Relaxed surfaces of Cs2AuH2I (P4/mmm)

Miller indices refer to the conventional cell with roughly a = 4.3 Å, c = 10.5 Å. A slab's termination, or an adsorbate's site, needn't be the most stable one. Unless it was free, the lattice is the bulk crystal's, which may come from another functional.

A (216) slab (9 Au, 18 Cs, 18 H and 9 I atoms), relaxed in r2SCAN+rVV10:
54
Lattice="9.6146 0 0 -3.8459 15.2064 0 0 0 28.8859" pbc="T T F"
H 5.357 10.148 8.845
I 7.854 3.716 9.178
Cs 6.811 7.418 9.225
H 2.032 14.48 9.551
Cs 8.862 0.002 9.655
Au 5.805 11.395 9.815
I 3.801 5.66 10.449
Cs 4.877 1.911 10.736
Cs 2.885 9.553 10.731
H 6.27 12.666 10.747
H 1.953 0.926 10.919
Au 2.009 13.492 10.862
I -0.039 7.411 11.691
Cs 0.916 3.625 11.841
H 7.79 2.014 11.996
Cs -0.972 11.252 12.129
H 1.971 12.468 12.137
Au -1.9 15.115 12.212
Cs 6.734 4.892 12.914
I 5.78 8.766 12.973
H 3.842 3.626 13.158
Au 7.769 1.033 13.303
Cs 4.826 12.516 13.449
H -1.905 14.069 13.47
Cs 2.864 6.428 14.191
H -0.053 5.18 14.276
Au 3.846 2.61 14.443
I 1.923 10.213 14.443
H 7.745 0.039 14.61
Cs 0.981 13.998 14.695
H 5.751 6.357 15.416
Cs -0.98 7.91 15.437
Au -0.077 4.186 15.583
H 3.849 1.593 15.728
I -1.934 11.66 15.913
Cs 0.958 0.327 15.971
Au 5.746 5.311 16.674
H 1.874 7.957 16.749
Cs 4.817 9.174 16.757
H -0.099 3.206 16.89
Cs 6.776 1.594 17.045
I 3.885 13.015 17.195
H 5.739 4.293 17.967
Au 1.837 6.934 18.024
H 7.19 7.759 18.139
Cs 2.815 3.308 18.15
Cs 0.961 10.873 18.155
I 0.044 14.766 18.437
Au -1.959 9.031 19.071
Cs -1.17 5.217 19.231
H 1.814 5.946 19.335
I -0.162 1.503 19.708
Cs -2.965 13.008 19.661
H -1.511 10.278 20.041

A (102) slab (5 Au, 10 Cs, 10 H and 5 I atoms), relaxed in r2SCAN+rVV10:
30
Lattice="4.2998 0 0 0 13.1177 0 0 0 31.5148" pbc="T T F"
H 0 2.311 8.464
I 0 10.299 9.105
Cs 2.15 0.377 9.282
Au 0 3.641 9.422
Cs 2.15 7.145 9.392
H 0 5 10.338
H 0 12.778 11.434
Cs 2.15 10.697 12.403
Au 0 0.889 12.52
Cs 2.15 4.209 12.547
I 0 7.489 12.512
H 0 2.114 13.605
H 0 10.028 14.634
Cs 2.15 7.917 15.712
Cs 2.15 1.406 15.803
I 0 4.661 15.757
Au 0 11.22 15.757
H 0 12.412 16.881
H 0 7.209 17.91
I 0 1.833 19.003
Cs 2.15 5.114 18.968
Au 0 8.433 18.995
Cs 2.15 11.743 19.112
H 0 9.662 20.081
H 0 4.322 21.177
Cs 2.15 2.177 22.123
Au 0 5.682 22.092
Cs 2.15 8.946 22.233
I 0 12.141 22.409
H 0 7.011 23.051

A (112) slab (5 Au, 10 Cs, 10 H and 5 I atoms), relaxed in r2SCAN+rVV10:
30
Lattice="6.0808 0 0 0 11.6231 0 0 0 29.403" pbc="T T F"
Cs 0 0.687 8.475
H 3.04 0.922 8.732
I 0 8.712 9.23
Au 3.04 2.316 9.622
H 3.04 3.725 10.437
Cs 0 5.109 10.691
Cs 3.04 10.347 10.9
H 0 11.238 11.418
Au 0 1.105 12.104
I 3.04 6.843 12.108
H 0 2.592 12.786
Cs 3.04 3.24 13.44
Cs 0 8.875 13.417
H 3.04 9.635 13.918
I 0 5.261 14.701
Au 3.04 11.072 14.701
H 3.04 0.886 15.484
Cs 0 1.646 15.986
Cs 3.04 7.281 15.963
H 0 7.929 16.617
I 3.04 3.678 17.295
Au 0 9.416 17.299
H 0 10.906 17.985
Cs 3.04 0.174 18.503
Cs 0 5.412 18.712
H 3.04 6.796 18.966
Au 3.04 8.205 19.781
I 0 1.809 20.173
H 3.04 9.599 20.671
Cs 0 9.834 20.928

A (113) slab (10 Au, 20 Cs, 20 H and 10 I atoms), relaxed in r2SCAN+rVV10 with the first 22 atoms held:
60
Lattice="12.1617 0 0 3.0404 13.4654 0 0 0 27.5631" pbc="T T F"
Cs 3.04 13.18 12.061
Cs 9.121 13.18 12.061
H 3.04 0.379 12.672
H 9.121 0.379 12.672
H 6.081 4.848 12.654
H 12.162 4.848 12.654
I 3.04 9.346 12.663
I 9.121 9.346 12.663
Cs 3.04 5.512 13.266
Cs 9.121 5.512 13.266
Au 3.04 1.584 13.782
Au 9.121 1.584 13.782
Cs 6.081 11.121 14.297
Cs 12.162 11.121 14.297
H 3.04 2.789 14.891
H 9.121 2.789 14.891
I 6.081 7.287 14.9
I 12.162 7.287 14.9
H 3.04 11.785 14.909
H 9.121 11.785 14.909
Cs 6.081 3.453 15.503
Cs 12.162 3.453 15.503
I 12.234 0.4 8.064
H 7.997 4.639 8.45
H 2.003 7.355 8.733
Cs 3.035 10.246 8.692
Cs 9.116 9.424 8.868
Au 8.664 5.717 9.472
Au 2.933 6.273 9.551
Cs 9.257 2.05 9.715
Cs 2.914 2.218 9.79
I 6.279 11.434 10.144
I 11.961 11.458 10.129
H 3.875 5.177 10.331
H 6.127 2.324 10.545
H 9.321 6.839 10.485
H 12.14 2.265 10.675
Cs 6.017 7.473 11.07
Cs 12.166 7.537 11.132
Au 6.111 3.582 11.606
Au 12.149 3.539 11.686
Au 9.134 13.094 15.877
Au 3.01 13.051 15.957
Cs 9.117 9.096 16.432
Cs 3.105 9.16 16.493
H 6.102 0.902 16.888
H 12.116 0.844 17.018
H 11.962 9.794 17.078
H 5.246 11.456 17.232
I 2.842 5.199 17.419
I 9.322 5.175 17.434
Cs 3.167 0.949 17.773
Cs 8.985 1.118 17.848
Au 6.188 10.361 18.012
Au 12.619 10.916 18.092
Cs 12.167 7.209 18.695
H 7.118 9.278 18.83
Cs 6.086 6.388 18.871
H 13.286 11.994 19.113
I 6.009 2.768 19.499

A (103) slab (10 Au, 20 Cs, 20 H and 10 I atoms), relaxed in r2SCAN+rVV10 with the first 22 atoms held:
60
Lattice="8.5996 0 0 0 16.2639 0 0 0 29.474" pbc="T T F"
Cs 2.15 6.269 12.824
Cs 6.45 6.269 12.824
H 0 4.014 13.417
H 4.3 4.014 13.417
I 0 9.443 13.428
I 4.3 9.443 13.428
H 0 14.873 13.438
H 4.3 14.873 13.438
Cs 2.15 12.618 14.031
Cs 6.45 12.618 14.031
Au 0 15.87 14.737
Au 4.3 15.87 14.737
Cs 2.15 2.859 15.443
Cs 6.45 2.859 15.443
H 0 0.604 16.036
H 4.3 0.604 16.036
I 0 6.033 16.046
I 4.3 6.033 16.046
H 0 11.462 16.057
H 4.3 11.462 16.057
Cs 2.15 9.207 16.65
Cs 6.45 9.207 16.65
I 0 0.531 8.132
H 4.3 5.351 8.326
H 0 5.488 8.276
Cs 2.07 3.446 9.13
Cs 6.53 3.446 9.13
Au 4.3 6.383 9.6
Au 0 6.463 9.592
Cs 2.16 9.74 10.274
Cs 6.44 9.74 10.274
I 4.3 12.829 10.709
H 4.3 7.448 10.843
I 0 12.753 10.775
H 4.3 1.909 10.882
H 0 7.475 10.878
H 0 1.831 10.993
Cs 2.079 15.84 11.265
Cs 6.521 15.84 11.265
Au 0 2.913 12.213
Au 4.3 2.961 12.157
Au 0 12.515 17.317
Au 4.3 12.564 17.261
Cs 2.221 15.9 18.209
Cs 6.379 15.9 18.209
H 4.3 13.645 18.481
H 0 8.029 18.631
H 4.3 8.002 18.596
H 0 13.567 18.592
I 4.3 2.723 18.699
I 0 2.647 18.765
Cs 2.14 5.736 19.2
Cs 6.46 5.736 19.2
Au 4.3 9.013 19.882
Au 0 9.093 19.874
Cs 2.23 12.03 20.344
Cs 6.369 12.03 20.344
H 0 10.125 21.148
H 4.3 9.988 21.198
I 4.3 14.945 21.342
